Relaxed point defects in Y5Bi3Ag (P63/mcm)

Each is one defect in a periodic cell, named by the atoms that it adds and removes. Nearby atoms may have rearranged, and its site needn't be the most stable one. Unless it was free, the lattice is the bulk crystal's, which may come from another functional.

One Bi vacancy (Ag6Bi17Y30, net moment 15.8 μB), relaxed in r2SCAN:
53
Lattice="-9.3646 0 0 4.6823 -8.11 0 0 0 19.4338" pbc="T T T"
Ag -9.307 0 0.173
Y 3.195 -6.002 1.619
Bi -2.981 -5.102 1.619
Bi 1.702 -3.008 1.619
Y -1.488 -2.108 1.619
Y -6.559 0 1.619
Ag -9.307 0 3.065
Y -0.037 -5.323 3.253
Y -4.719 -2.787 3.253
Bi -5.688 0 4.793
Y -2.441 0 4.836
Y -3.441 -5.991 4.867
Bi 2.865 -4.996 4.888
Bi -1.817 -3.114 4.888
Y -8.124 -2.119 4.867
Y 0.002 -5.407 6.495
Y -4.681 -2.703 6.495
Ag -9.36 0 6.583
Y -5.951 -5.904 8.109
Bi -2.895 -5.024 8.104
Bi -7.577 -3.086 8.104
Y -1.268 -2.206 8.109
Y -6.804 0 8.073
Bi -3.555 0 8.099
Y 0.006 -5.41 9.719
Y -4.676 -2.7 9.719
Ag -9.347 0 9.687
Y -3.423 -5.938 11.336
Bi -6.469 -5.002 11.336
Bi -1.786 -3.108 11.336
Y -8.105 -2.172 11.336
Bi -5.775 0 11.336
Y -2.492 0 11.336
Y 0.006 -5.41 12.954
Y -4.676 -2.7 12.954
Ag -9.347 0 12.986
Y -5.951 -5.904 14.564
Bi -2.895 -5.024 14.569
Bi -7.577 -3.086 14.569
Y -1.268 -2.206 14.564
Y -6.804 0 14.6
Bi -3.555 0 14.574
Ag -9.36 0 16.09
Y 0.002 -5.407 16.178
Y -4.681 -2.703 16.178
Y -3.441 -5.991 17.806
Bi 2.865 -4.996 17.785
Bi -1.817 -3.114 17.785
Y -8.124 -2.119 17.806
Y -2.441 0 17.836
Bi -5.688 0 17.88
Y -0.037 -5.323 19.419
Y -4.719 -2.787 19.419
